Relaxed structures: Fm-3m Rh2P(111) on C2/c GdNbO4(110)

5 cells of Rh2P(111) on 2 of GdNbO4(110), with [1-21] along [1-10]; the film is strained by −0.4% and −4.4% in the plane and +3.5% along its normal. The learned potential PET-MAD placed the film on the substrate, for up to three pairs of terminations. DFT then relaxed up to 6 Å on each side of the interface, with the rest of the substrate held and the rest of the film rigid, and the same atoms of each slab alone.

The strained slab of Fm-3m Rh2P(111) alone (20 P and 40 Rh atoms), relaxed in r2SCAN+rVV10:
60
Lattice="-2.3486 6.1138 0 -7.8414 -6.1138 0 0 0 25.6" pbc="T T F"
Rh -8.603 -2.182 7.093
Rh -4.996 -0.959 7.093
Rh -1.39 0.264 7.093
Rh -7.974 1.486 7.093
Rh -4.368 2.709 7.093
P -7.825 -4.221 7.882
P -4.219 -2.999 7.881
P -7.197 -0.553 7.881
P -3.59 0.67 7.882
P -2.962 4.338 7.881
Rh -6.417 -2.59 8.71
Rh -2.811 -1.367 8.71
Rh -9.395 -0.145 8.71
Rh -5.789 1.078 8.71
Rh -2.182 2.301 8.71
Rh -7.872 -4.222 10.329
Rh -4.266 -2.999 10.329
Rh -7.243 -0.554 10.329
Rh -3.637 0.669 10.329
Rh -3.008 4.338 10.329
P -6.464 -2.593 11.156
P -2.858 -1.37 11.156
P -9.442 -0.147 11.155
P -5.836 1.075 11.156
P -2.229 2.298 11.156
Rh -8.664 -2.186 11.984
Rh -5.058 -0.963 11.984
Rh -1.452 0.26 11.984
Rh -8.036 1.482 11.984
Rh -4.429 2.705 11.984
Rh -6.516 -2.605 13.606
Rh -2.91 -1.382 13.606
Rh -9.493 -0.159 13.606
Rh -5.887 1.063 13.606
Rh -2.281 2.286 13.606
P -8.715 -2.199 14.427
P -5.108 -0.976 14.427
P -1.502 0.246 14.427
P -8.086 1.469 14.427
P -4.479 2.692 14.427
Rh -7.936 -4.234 15.255
Rh -4.33 -3.012 15.255
Rh -7.307 -0.566 15.255
Rh -3.701 0.657 15.255
Rh -3.072 4.325 15.255
Rh -8.767 -2.206 16.853
Rh -5.161 -0.983 16.853
Rh -1.555 0.24 16.853
Rh -8.138 1.463 16.853
Rh -4.532 2.685 16.853
P -7.989 -4.245 17.693
P -4.383 -3.022 17.693
P -7.36 -0.576 17.693
P -3.754 0.647 17.693
P -3.125 4.315 17.693
Rh -6.585 -2.613 18.482
Rh -2.978 -1.39 18.482
Rh -9.562 -0.167 18.482
Rh -5.956 1.056 18.482
Rh -2.349 2.278 18.482
